Relaxed structures from a DFT study of an adlayer of (CH3)3CN on Mo/Si-terminated tetragonal MoSi2(110)

They can include metastable forms and reference structures, such as a clean host or a free molecule. Learned potentials proposed many of the starting structures, and made any amorphous part.

A slab (C16H36Mo36N4Si72), relaxed in rev-vdW-DF2 with the first 54 atoms held:
164
Lattice="13.6297 0 0 -6.8034 11.8102 0 0 0 25" pbc="T T F"
Si 3.422 0.648 6
Si 7.966 0.648 6
Si 12.509 0.648 6
Mo 1.138 1.968 6
Mo 5.681 1.968 6
Mo 10.224 1.968 6
Si -1.147 3.289 6
Si 3.396 3.289 6
Si 7.94 3.289 6
Si 1.154 4.585 6
Si 5.698 4.585 6
Si 10.241 4.585 6
Mo -1.13 5.905 6
Mo 3.413 5.905 6
Mo 7.956 5.905 6
Si -3.415 7.226 6
Si 1.129 7.226 6
Si 5.672 7.226 6
Si -1.113 8.521 6
Si 3.43 8.521 6
Si 7.973 8.521 6
Mo -3.398 9.842 6
Mo 1.145 9.842 6
Mo 5.689 9.842 6
Si -5.683 11.162 6
Si -1.139 11.162 6
Si 3.404 11.162 6
Mo 0 0 8.274
Mo 4.543 0 8.274
Mo 9.086 0 8.274
Si 2.259 1.321 8.274
Si 6.802 1.321 8.274
Si 11.345 1.321 8.274
Si 0.017 2.616 8.274
Si 4.56 2.616 8.274
Si 9.103 2.616 8.274
Mo -2.268 3.937 8.274
Mo 2.275 3.937 8.274
Mo 6.819 3.937 8.274
Si -0.009 5.257 8.274
Si 4.534 5.257 8.274
Si 9.077 5.257 8.274
Si -2.251 6.553 8.274
Si 2.292 6.553 8.274
Si 6.835 6.553 8.274
Mo -4.536 7.873 8.274
Mo 0.008 7.873 8.274
Mo 4.551 7.873 8.274
Si -2.277 9.194 8.274
Si 2.266 9.194 8.274
Si 6.809 9.194 8.274
Si -4.519 10.49 8.274
Si 0.024 10.49 8.274
Si 4.568 10.49 8.274
Si 12.511 0.636 10.545
Si 3.438 0.656 10.536
Mo 5.686 1.956 10.519
Si 7.927 3.286 10.544
Mo -1.135 5.897 10.495
Mo 3.431 5.921 10.496
Si 5.673 7.243 10.54
Si 3.433 8.508 10.53
Mo 5.675 9.84 10.519
Mo -3.392 9.867 10.493
Si -1.151 11.157 10.527
Si 7.96 0.628 10.585
Mo 1.147 1.985 10.585
Mo 10.224 1.97 10.582
Si -1.152 3.305 10.565
Si 3.413 3.305 10.57
Si 1.169 4.601 10.562
Si 5.701 4.583 10.568
Si 10.257 4.59 10.563
Mo 7.966 5.921 10.587
Si -3.407 7.248 10.559
Si 1.122 7.205 10.554
Si -1.13 8.507 10.556
Si 7.978 8.546 10.568
Mo 1.123 9.8 10.555
Si 3.391 11.146 10.586
Si -5.686 11.166 10.566
Mo 6.808 3.889 12.708
Mo 2.301 3.976 12.717
Mo -0.013 7.846 12.709
Mo -4.517 7.924 12.712
Mo 4.541 7.859 12.713
Mo -2.265 11.792 12.708
Mo 2.267 11.776 12.739
Mo 6.794 11.782 12.707
Si 2.315 1.26 12.81
Si 11.376 1.272 12.823
Si 4.589 2.601 12.812
Si 9.036 2.611 12.818
Mo -2.23 4.004 12.754
Si 4.52 5.249 12.808
Si -0.01 5.258 12.776
Si 2.304 6.536 12.781
Si -2.247 6.557 12.773
Si 6.754 6.554 12.825
Si -2.297 9.194 12.791
Si 2.339 9.162 12.795
Si 6.783 9.218 12.813
Si -4.517 10.475 12.798
Si -0.031 10.535 12.784
Si 6.776 1.319 12.866
Si 0.002 2.634 12.874
Si 9.095 5.263 12.87
Si 4.585 10.47 12.87
N 10.01 1.611 14.037
N 1.467 2.333 14.045
N 8.132 6.408 14.048
N 0.984 9.557 14.005
H 11.438 3.497 15.146
H -0.498 7.58 15.123
H 0.367 0.412 15.455
C 10.106 1.801 15.509
H 3.754 1.91 15.509
C 1.588 2.233 15.53
H 9.735 3.934 15.49
C 8.035 6.494 15.535
H 1.219 7.135 15.452
C 0.828 9.297 15.479
H 6.171 7.648 15.558
H 7.651 8.648 15.581
H -1.25 9.946 15.607
H 2.111 0.117 15.652
H 12.148 1.11 15.731
H 7.963 2.183 15.662
H 3.268 3.62 15.687
H 7.816 4.321 15.666
H 6.281 5.219 15.689
C 0.411 7.836 15.709
C 10.542 3.247 15.761
H 0.815 4.242 15.819
H 10.139 5.891 15.75
H -3.776 7.639 15.832
H 2.936 8.851 15.776
H -0.079 11.266 15.799
H 4.153 11.615 15.779
C 1.286 0.783 15.948
H -0.421 2.968 15.937
C 3.016 2.585 15.97
C 7.325 5.229 16.044
C 7.199 7.713 15.95
C -0.27 10.21 16.036
H 2.513 10.559 16.018
H 8.436 0.524 16.067
C 11.146 0.842 16.088
C 9.444 6.657 16.12
C 8.736 1.574 16.154
C 0.617 3.219 16.179
C 2.166 9.532 16.177
H 10.813 3.429 16.814
H 0.145 7.678 16.768
H 1.144 0.7 17.037
H 7.148 7.763 17.049
H 3.1 2.49 17.064
H 7.314 5.185 17.145
H -0.333 10.102 17.13
H 11.147 0.89 17.188
H 8.764 1.839 17.223
H 9.411 6.601 17.22
H 0.73 3.203 17.274
H 2.073 9.356 17.26

A slab (C20H45Mo36N5Si72), relaxed in rev-vdW-DF2 with the first 54 atoms held:
178
Lattice="13.6297 0 0 -6.8034 11.8102 0 0 0 25" pbc="T T F"
Si 3.422 0.648 6
Si 7.966 0.648 6
Si 12.509 0.648 6
Mo 1.138 1.968 6
Mo 5.681 1.968 6
Mo 10.224 1.968 6
Si -1.147 3.289 6
Si 3.396 3.289 6
Si 7.94 3.289 6
Si 1.154 4.585 6
Si 5.698 4.585 6
Si 10.241 4.585 6
Mo -1.13 5.905 6
Mo 3.413 5.905 6
Mo 7.956 5.905 6
Si -3.415 7.226 6
Si 1.129 7.226 6
Si 5.672 7.226 6
Si -1.113 8.521 6
Si 3.43 8.521 6
Si 7.973 8.521 6
Mo -3.398 9.842 6
Mo 1.145 9.842 6
Mo 5.689 9.842 6
Si -5.683 11.162 6
Si -1.139 11.162 6
Si 3.404 11.162 6
Mo 0 0 8.274
Mo 4.543 0 8.274
Mo 9.086 0 8.274
Si 2.259 1.321 8.274
Si 6.802 1.321 8.274
Si 11.345 1.321 8.274
Si 0.017 2.616 8.274
Si 4.56 2.616 8.274
Si 9.103 2.616 8.274
Mo -2.268 3.937 8.274
Mo 2.275 3.937 8.274
Mo 6.819 3.937 8.274
Si -0.009 5.257 8.274
Si 4.534 5.257 8.274
Si 9.077 5.257 8.274
Si -2.251 6.553 8.274
Si 2.292 6.553 8.274
Si 6.835 6.553 8.274
Mo -4.536 7.873 8.274
Mo 0.008 7.873 8.274
Mo 4.551 7.873 8.274
Si -2.277 9.194 8.274
Si 2.266 9.194 8.274
Si 6.809 9.194 8.274
Si -4.519 10.49 8.274
Si 0.024 10.49 8.274
Si 4.568 10.49 8.274
Mo 1.141 1.97 10.488
Si -1.131 3.298 10.547
Si 3.382 3.276 10.546
Mo -1.122 5.932 10.507
Mo 7.955 5.917 10.521
Si 1.119 7.232 10.514
Si 7.982 8.518 10.512
Mo -3.409 9.814 10.506
Mo 1.144 9.832 10.522
Si 3.409 0.635 10.554
Si 7.973 0.632 10.558
Si 12.523 0.664 10.556
Mo 5.682 1.965 10.583
Mo 10.224 1.973 10.589
Si 7.935 3.303 10.566
Si 1.152 4.582 10.569
Si 5.713 4.584 10.557
Si 10.248 4.597 10.552
Mo 3.41 5.893 10.564
Si -3.404 7.225 10.566
Si 5.667 7.228 10.579
Si -1.124 8.523 10.569
Si 3.434 8.523 10.581
Mo 5.693 9.857 10.562
Si -1.147 11.148 10.564
Si -5.679 11.168 10.571
Si 3.392 11.166 10.555
Mo -0.004 0.018 12.725
Mo 2.282 3.915 12.718
Mo -2.226 3.952 12.678
Mo 6.846 3.997 12.747
Si 2.198 6.63 12.749
Mo 0.001 7.888 12.707
Mo 4.546 7.869 12.728
Mo 9.092 7.864 12.703
Si 6.896 9.115 12.747
Mo -2.306 11.786 12.697
Mo 2.259 11.757 12.732
Si 2.237 1.338 12.787
Si 6.827 1.268 12.829
Si 0.038 2.596 12.77
Si 4.524 2.649 12.846
Si -0.014 5.24 12.807
Si 4.574 5.255 12.831
Si 9.069 5.268 12.796
Si -2.3 6.379 12.798
Si 6.85 6.561 12.844
Si 2.242 9.185 12.846
Si -2.225 9.349 12.793
Si -4.512 10.503 12.815
Si 0.037 10.47 12.835
Si 4.521 10.494 12.826
Si 11.379 1.284 12.897
Si 9.09 2.658 12.871
N -2.207 7.854 13.879
N 5.432 1.524 14.034
N 3.284 5.93 14.041
N 5.862 9.903 14.024
N 10.499 2.444 14.085
H 5.958 3.827 15.129
H 7.397 2.792 15.34
H -4.428 8.205 15.289
H 2.057 3.974 15.418
H 0.917 5.343 15.444
H 1.719 7.689 15.439
C -2.304 7.841 15.407
H 9.719 0.47 15.536
C 5.541 1.713 15.501
H -1.431 5.838 15.543
C 3.024 5.937 15.526
H 9.608 6.479 15.51
C 6.063 9.892 15.513
H -5.402 10.246 15.496
H -6.379 11.735 15.472
H 7.166 0.25 15.589
H 12.513 1.498 15.645
C 10.557 2.499 15.574
H 3.554 2.611 15.611
H -1.039 3.267 15.632
H 7.135 7.987 15.551
H -0.938 9.501 15.622
H -2.658 9.983 15.595
C 6.38 2.982 15.709
H 8.992 4.029 15.693
H 10.653 4.654 15.698
H 5.378 7.853 15.701
C 1.87 4.976 15.848
H -0.282 7.174 15.757
C -3.74 7.5 15.795
H 3.414 8.071 15.76
H 3.594 0.871 15.935
H 5.19 5.893 15.857
C -1.95 9.218 15.949
H 3.912 10.028 15.857
C 7.309 10.711 15.884
H 4.783 11.572 15.901
C 12.023 2.406 16.021
C -1.306 6.839 15.977
C 2.619 7.346 15.972
C 6.245 8.455 15.995
C 6.254 0.521 16.142
C 4.136 1.817 16.098
C 10.011 3.843 16.061
C 9.697 1.372 16.171
C 4.845 10.517 16.176
H -1.212 11.464 16.15
H 8.655 1.691 16.252
H 4.342 4.393 16.285
C 4.268 5.482 16.291
H 6.45 3.301 16.762
H 1.762 4.859 16.94
H -3.891 7.617 16.881
H 7.395 10.788 16.981
H 12.084 2.41 17.121
H -1.422 6.773 17.072
H 2.414 7.355 17.054
H 6.339 8.424 17.093
H -1.968 9.198 17.051
H 6.53 0.755 17.183
H 10.037 1.091 17.18
H 4.182 2.017 17.18
H 9.995 3.869 17.163
H 4.206 5.806 17.342
H 4.92 10.45 17.273

A slab (C20H45Mo36N5Si72), relaxed in rev-vdW-DF2 with the first 54 atoms held:
178
Lattice="13.6297 0 0 -6.8034 11.8102 0 0 0 25" pbc="T T F"
Si 3.422 0.648 6
Si 7.966 0.648 6
Si 12.509 0.648 6
Mo 1.138 1.968 6
Mo 5.681 1.968 6
Mo 10.224 1.968 6
Si -1.147 3.289 6
Si 3.396 3.289 6
Si 7.94 3.289 6
Si 1.154 4.585 6
Si 5.698 4.585 6
Si 10.241 4.585 6
Mo -1.13 5.905 6
Mo 3.413 5.905 6
Mo 7.956 5.905 6
Si -3.415 7.226 6
Si 1.129 7.226 6
Si 5.672 7.226 6
Si -1.113 8.521 6
Si 3.43 8.521 6
Si 7.973 8.521 6
Mo -3.398 9.842 6
Mo 1.145 9.842 6
Mo 5.689 9.842 6
Si -5.683 11.162 6
Si -1.139 11.162 6
Si 3.404 11.162 6
Mo 0 0 8.274
Mo 4.543 0 8.274
Mo 9.086 0 8.274
Si 2.259 1.321 8.274
Si 6.802 1.321 8.274
Si 11.345 1.321 8.274
Si 0.017 2.616 8.274
Si 4.56 2.616 8.274
Si 9.103 2.616 8.274
Mo -2.268 3.937 8.274
Mo 2.275 3.937 8.274
Mo 6.819 3.937 8.274
Si -0.009 5.257 8.274
Si 4.534 5.257 8.274
Si 9.077 5.257 8.274
Si -2.251 6.553 8.274
Si 2.292 6.553 8.274
Si 6.835 6.553 8.274
Mo -4.536 7.873 8.274
Mo 0.008 7.873 8.274
Mo 4.551 7.873 8.274
Si -2.277 9.194 8.274
Si 2.266 9.194 8.274
Si 6.809 9.194 8.274
Si -4.519 10.49 8.274
Si 0.024 10.49 8.274
Si 4.568 10.49 8.274
Mo 1.141 1.97 10.488
Si -1.131 3.298 10.547
Si 3.382 3.276 10.546
Mo -1.123 5.933 10.507
Mo 7.955 5.917 10.521
Si 1.119 7.232 10.514
Si 7.982 8.519 10.512
Mo -3.409 9.814 10.507
Mo 1.144 9.833 10.522
Si 3.409 0.635 10.554
Si 7.973 0.633 10.557
Si 12.523 0.664 10.556
Mo 5.682 1.966 10.583
Mo 10.224 1.974 10.588
Si 7.935 3.304 10.566
Si 1.151 4.582 10.569
Si 5.713 4.585 10.557
Si 10.248 4.597 10.552
Mo 3.41 5.893 10.564
Si -3.404 7.225 10.566
Si 5.666 7.229 10.579
Si -1.124 8.524 10.569
Si 3.434 8.523 10.58
Mo 5.693 9.857 10.562
Si -1.147 11.149 10.564
Si -5.679 11.168 10.571
Si 3.392 11.166 10.555
Mo -0.004 0.018 12.724
Mo 2.282 3.916 12.718
Mo -2.226 3.952 12.678
Mo 6.846 3.998 12.747
Si 2.199 6.631 12.75
Mo 0.001 7.888 12.707
Mo 4.546 7.87 12.728
Mo 9.092 7.864 12.703
Si 6.896 9.116 12.746
Mo -2.306 11.787 12.697
Mo 2.259 11.758 12.732
Si 2.237 1.338 12.787
Si 6.828 1.269 12.829
Si 0.038 2.597 12.77
Si 4.525 2.65 12.846
Si -0.014 5.24 12.807
Si 4.574 5.256 12.831
Si 9.069 5.268 12.796
Si -2.299 6.379 12.797
Si 6.85 6.562 12.843
Si 2.242 9.186 12.847
Si -2.224 9.351 12.79
Si -4.512 10.504 12.817
Si 0.038 10.471 12.836
Si 4.52 10.495 12.825
Si 11.38 1.284 12.897
Si 9.09 2.659 12.87
N -2.211 7.857 13.877
N 5.433 1.525 14.034
N 3.28 5.926 14.042
N 5.859 9.901 14.022
N 10.499 2.443 14.085
H 5.959 3.829 15.125
H 7.398 2.794 15.339
H -4.434 8.206 15.287
H 2.05 3.971 15.416
H 0.912 5.341 15.44
H 1.717 7.687 15.438
C -2.308 7.846 15.405
H 9.71 0.475 15.537
C 5.542 1.714 15.5
H -1.43 5.845 15.542
C 3.019 5.933 15.526
H 9.606 6.48 15.51
C 6.055 9.889 15.511
H -5.411 10.245 15.502
H -6.389 11.733 15.477
H 7.168 0.253 15.588
H 12.51 1.494 15.647
C 10.558 2.5 15.574
H 3.554 2.609 15.61
H -1.037 3.262 15.629
H 7.13 7.987 15.555
H -0.945 9.508 15.616
H -2.666 9.988 15.593
C 6.381 2.984 15.707
H 8.995 4.033 15.693
H 10.658 4.655 15.691
H 5.372 7.848 15.689
C 1.863 4.972 15.846
H -0.285 7.184 15.756
C -3.743 7.502 15.794
H 3.411 8.065 15.766
H 3.902 10.024 15.846
H 3.597 0.87 15.935
H 5.183 5.89 15.863
C -1.956 9.224 15.946
C 7.299 10.709 15.888
H 4.771 11.568 15.893
C 12.023 2.404 16.021
C -1.308 6.846 15.976
C 2.614 7.341 15.973
C 6.236 8.451 15.992
C 6.257 0.524 16.142
C 4.137 1.817 16.097
C 10.015 3.847 16.059
C 9.696 1.376 16.174
C 4.832 10.513 16.169
H -1.209 11.467 16.154
H 8.655 1.7 16.262
H 4.337 4.387 16.283
C 4.261 5.476 16.293
H 6.45 3.305 16.759
H 1.753 4.856 16.938
H -3.894 7.619 16.88
H -1.972 9.203 17.047
H 7.381 10.784 16.985
H 12.085 2.411 17.121
H -1.424 6.78 17.07
H 2.406 7.349 17.055
H 6.319 8.418 17.091
H 6.535 0.761 17.182
H 10.04 1.092 17.181
H 4.183 2.018 17.179
H 10.002 3.876 17.161
H 4.196 5.796 17.345
H 4.903 10.447 17.267

A slab (C20H45Mo36N5Si72), relaxed in rev-vdW-DF2 with the first 54 atoms held:
178
Lattice="13.6297 0 0 -6.8034 11.8102 0 0 0 25" pbc="T T F"
Si 3.422 0.648 6
Si 7.966 0.648 6
Si 12.509 0.648 6
Mo 1.138 1.968 6
Mo 5.681 1.968 6
Mo 10.224 1.968 6
Si -1.147 3.289 6
Si 3.396 3.289 6
Si 7.94 3.289 6
Si 1.154 4.585 6
Si 5.698 4.585 6
Si 10.241 4.585 6
Mo -1.13 5.905 6
Mo 3.413 5.905 6
Mo 7.956 5.905 6
Si -3.415 7.226 6
Si 1.129 7.226 6
Si 5.672 7.226 6
Si -1.113 8.521 6
Si 3.43 8.521 6
Si 7.973 8.521 6
Mo -3.398 9.842 6
Mo 1.145 9.842 6
Mo 5.689 9.842 6
Si -5.683 11.162 6
Si -1.139 11.162 6
Si 3.404 11.162 6
Mo 0 0 8.274
Mo 4.543 0 8.274
Mo 9.086 0 8.274
Si 2.259 1.321 8.274
Si 6.802 1.321 8.274
Si 11.345 1.321 8.274
Si 0.017 2.616 8.274
Si 4.56 2.616 8.274
Si 9.103 2.616 8.274
Mo -2.268 3.937 8.274
Mo 2.275 3.937 8.274
Mo 6.819 3.937 8.274
Si -0.009 5.257 8.274
Si 4.534 5.257 8.274
Si 9.077 5.257 8.274
Si -2.251 6.553 8.274
Si 2.292 6.553 8.274
Si 6.835 6.553 8.274
Mo -4.536 7.873 8.274
Mo 0.008 7.873 8.274
Mo 4.551 7.873 8.274
Si -2.277 9.194 8.274
Si 2.266 9.194 8.274
Si 6.809 9.194 8.274
Si -4.519 10.49 8.274
Si 0.024 10.49 8.274
Si 4.568 10.49 8.274
Si 7.962 0.629 10.547
Si 12.515 0.644 10.509
Mo 1.127 1.965 10.517
Si 1.167 4.576 10.546
Mo 7.968 5.911 10.523
Si -3.423 7.231 10.516
Si 3.437 8.539 10.546
Mo -3.415 9.823 10.511
Mo 1.146 9.843 10.492
Mo 5.709 9.867 10.507
Si -1.143 11.146 10.548
Si 3.415 0.637 10.554
Mo 5.678 1.966 10.584
Mo 10.208 1.956 10.561
Si -1.152 3.293 10.578
Si 3.384 3.29 10.555
Si 7.93 3.301 10.558
Si 5.714 4.59 10.57
Si 10.242 4.582 10.582
Mo -1.118 5.917 10.56
Mo 3.42 5.909 10.588
Si 1.137 7.245 10.554
Si 5.687 7.238 10.558
Si -1.111 8.525 10.571
Si 7.97 8.532 10.575
Si -5.675 11.157 10.573
Si 3.405 11.157 10.569
Mo 0.01 0.017 12.709
Si 11.455 1.299 12.736
Mo -2.266 3.938 12.732
Mo 2.243 3.89 12.723
Mo 6.848 3.969 12.74
Mo 0.035 7.888 12.722
Mo 4.556 7.914 12.68
Mo 9.095 7.867 12.704
Mo -2.259 11.774 12.68
Mo 2.262 11.796 12.72
Si 2.244 1.322 12.798
Si 0.023 2.601 12.845
Si 4.497 2.612 12.84
Si 9.079 2.659 12.836
Si 0.026 5.205 12.799
Si 6.864 6.537 12.826
Si -2.358 6.581 12.753
Si 6.706 9.059 12.805
Si -2.261 9.21 12.82
Si 2.255 9.201 12.763
Si 0.044 10.479 12.774
Si 4.563 10.475 12.811
Si -4.403 10.603 12.812
Si 6.85 1.29 12.867
Si 4.58 5.253 12.878
Si 9.067 5.273 12.866
Si 2.254 6.565 12.896
N 7.857 9.996 13.895
N 10.316 1.892 14.037
N -1.206 5.917 14.009
N 5.444 1.571 14.064
N 3.691 6.386 14.085
H 8.547 0.373 15.357
H 0.53 7.407 15.365
H 8.639 7.958 15.409
C -5.739 9.989 15.423
H 3.268 11.262 15.372
H 12.181 0.424 15.461
C 10.361 1.608 15.514
H 3.206 1.655 15.53
C -1.208 6.08 15.498
H 5.943 6.645 15.513
H -1.031 8.251 15.527
H 0.839 0.35 15.564
C 5.391 1.529 15.556
H 6.541 3.374 15.639
H 0.381 4.582 15.628
H 10.351 5.402 15.647
C 3.761 6.477 15.574
H -3.072 7.159 15.629
H 4.154 8.623 15.57
H -3.713 9.214 15.557
H 5.737 10.288 15.602
H -4.284 11.58 15.585
H -1.15 2.151 15.683
H 2.701 4.573 15.669
H 2.436 8.21 15.687
H 6.258 8.598 15.711
H -2.085 11.267 15.664
H -0.32 11.446 15.675
C 9.555 0.328 15.799
H 4.04 3.19 15.828
H 8.985 3.297 15.769
H 5.346 5.011 15.842
H 7.49 1.897 15.898
C -0.456 7.371 15.858
C -4.731 8.934 15.866
C -5.302 11.36 15.93
C 5.545 0.081 16.039
C 11.802 1.331 15.952
C 4.065 2.114 16.035
H -1.234 3.989 15.991
C 5.163 6.076 16.039
C -2.643 6.224 16
C 3.443 7.913 16.013
C 6.524 9.625 15.985
C 6.532 2.375 16.112
C -0.564 4.843 16.12
H 1.734 5.983 16.142
C 2.729 5.538 16.201
C 9.816 2.809 16.296
H 10.599 3.559 16.435
H 9.444 0.156 16.882
H -0.3 7.457 16.946
H 11.841 1.181 17.044
H -4.746 8.807 16.96
H -5.31 11.372 17.032
H 5.547 0.046 17.141
H 3.953 1.971 17.122
H -2.661 6.243 17.103
H 5.269 6.251 17.122
H 3.489 7.993 17.112
H 6.546 9.699 17.084
H 6.446 2.507 17.203
H -0.382 4.985 17.196
H 9.468 2.502 17.294
H 2.954 5.344 17.262

A slab (C20H45Mo36N5Si72), relaxed in rev-vdW-DF2 with the first 54 atoms held:
178
Lattice="13.6297 0 0 -6.8034 11.8102 0 0 0 25" pbc="T T F"
Si 3.422 0.648 6
Si 7.966 0.648 6
Si 12.509 0.648 6
Mo 1.138 1.968 6
Mo 5.681 1.968 6
Mo 10.224 1.968 6
Si -1.147 3.289 6
Si 3.396 3.289 6
Si 7.94 3.289 6
Si 1.154 4.585 6
Si 5.698 4.585 6
Si 10.241 4.585 6
Mo -1.13 5.905 6
Mo 3.413 5.905 6
Mo 7.956 5.905 6
Si -3.415 7.226 6
Si 1.129 7.226 6
Si 5.672 7.226 6
Si -1.113 8.521 6
Si 3.43 8.521 6
Si 7.973 8.521 6
Mo -3.398 9.842 6
Mo 1.145 9.842 6
Mo 5.689 9.842 6
Si -5.683 11.162 6
Si -1.139 11.162 6
Si 3.404 11.162 6
Mo 0 0 8.274
Mo 4.543 0 8.274
Mo 9.086 0 8.274
Si 2.259 1.321 8.274
Si 6.802 1.321 8.274
Si 11.345 1.321 8.274
Si 0.017 2.616 8.274
Si 4.56 2.616 8.274
Si 9.103 2.616 8.274
Mo -2.268 3.937 8.274
Mo 2.275 3.937 8.274
Mo 6.819 3.937 8.274
Si -0.009 5.257 8.274
Si 4.534 5.257 8.274
Si 9.077 5.257 8.274
Si -2.251 6.553 8.274
Si 2.292 6.553 8.274
Si 6.835 6.553 8.274
Mo -4.536 7.873 8.274
Mo 0.008 7.873 8.274
Mo 4.551 7.873 8.274
Si -2.277 9.194 8.274
Si 2.266 9.194 8.274
Si 6.809 9.194 8.274
Si -4.519 10.49 8.274
Si 0.024 10.49 8.274
Si 4.568 10.49 8.274
Si 7.978 0.643 10.542
Mo 1.141 1.958 10.507
Si 3.383 3.272 10.539
Mo -1.115 5.93 10.474
Mo 3.399 5.881 10.548
Mo 7.948 5.906 10.508
Si 1.121 7.229 10.503
Si -1.108 8.517 10.503
Si 7.963 8.503 10.543
Mo 1.142 9.837 10.52
Si 3.395 11.169 10.544
Si 3.418 0.631 10.584
Si 12.523 0.664 10.579
Mo 5.686 1.969 10.575
Mo 10.237 1.99 10.6
Si -1.13 3.307 10.557
Si 7.944 3.31 10.574
Si 1.151 4.572 10.552
Si 5.71 4.578 10.555
Si 10.253 4.607 10.551
Si -3.424 7.218 10.552
Si 5.657 7.213 10.584
Si 3.427 8.513 10.578
Mo -3.416 9.812 10.552
Mo 5.687 9.845 10.58
Si -5.694 11.169 10.553
Si -1.145 11.156 10.579
Mo 0.045 0.058 12.748
Mo 2.291 3.934 12.708
Mo -2.221 4.017 12.693
Si -2.244 6.563 12.737
Si 2.206 6.615 12.728
Mo -0.004 7.857 12.676
Mo 4.525 7.851 12.738
Mo 9.087 7.878 12.718
Si -2.176 9.171 12.733
Mo -2.266 11.779 12.737
Mo 2.264 11.776 12.706
Si 6.85 1.267 12.791
Si 2.262 1.358 12.841
Si 0.044 2.63 12.781
Si 4.515 2.623 12.822
Mo 6.849 4.007 12.75
Si -0.008 5.268 12.751
Si 4.568 5.26 12.825
Si 9.078 5.274 12.761
Si 6.856 6.571 12.833
Si 2.244 9.204 12.828
Si 6.822 9.153 12.843
Si -4.529 10.523 12.828
Si 0.046 10.475 12.843
Si 4.512 10.508 12.803
Si 11.371 1.317 12.947
Si 9.092 2.636 12.934
N 5.521 1.606 14.017
N 3.19 5.827 14.035
N 10.556 2.565 14.122
N 5.44 9.52 14.058
N -3.329 9.637 14.06
H 6.575 11.715 15.01
H 5.998 3.938 15.113
H -3.998 7.239 15.114
H 7.495 2.961 15.255
H -1.584 7.792 15.332
H -0.801 3.199 15.44
H 1.421 7.478 15.415
H 7.669 10.326 15.363
C 5.671 1.813 15.476
H 2.01 3.864 15.473
H -2.589 4.954 15.48
H 0.822 5.194 15.48
C 2.902 5.875 15.514
H 3.097 8.039 15.529
C -3.225 9.242 15.52
C 5.564 9.842 15.508
H 4.18 11.493 15.482
H 7.421 0.528 15.617
H 3.743 2.786 15.626
C 10.687 2.798 15.6
H 9.313 4.509 15.571
H -1.041 9.471 15.566
C 6.484 3.104 15.66
H 8.389 8.406 15.657
C 6.736 10.813 15.656
H 9.561 0.934 15.848
H 6.485 7.881 15.791
C -4.201 8.092 15.792
C -1.81 8.739 15.849
H 3.395 9.941 15.823
H 3.685 1.052 15.899
H 12.438 1.518 15.885
C 10.322 4.252 15.934
C 1.796 4.869 15.877
H 5.048 6.046 15.859
C 2.398 7.271 15.885
H -0.914 11.507 15.903
C 12.142 2.565 16.023
C 4.3 10.537 16.005
H -4.297 11.091 16.012
C 6.431 0.633 16.083
C 4.28 1.95 16.092
H 4.361 4.469 16.296
C 4.174 5.544 16.296
C 5.837 8.582 16.337
C 9.758 1.862 16.398
C -3.545 10.422 16.447
H 8.794 2.339 16.603
H 4.902 8.064 16.569
H 6.577 3.419 16.712
H -2.647 11.013 16.651
H 6.842 11.192 16.686
H -4.085 7.716 16.823
H -1.735 8.56 16.935
H 10.339 4.392 17.028
H 1.709 4.787 16.974
H 2.285 7.362 16.977
H -1.37 2.818 17.089
H 4.374 10.74 17.086
H 6.564 0.766 17.169
H 4.336 2.119 17.179
H 4.073 5.862 17.346
H 6.323 8.84 17.291
H 10.207 1.597 17.368
H -3.927 10.058 17.414
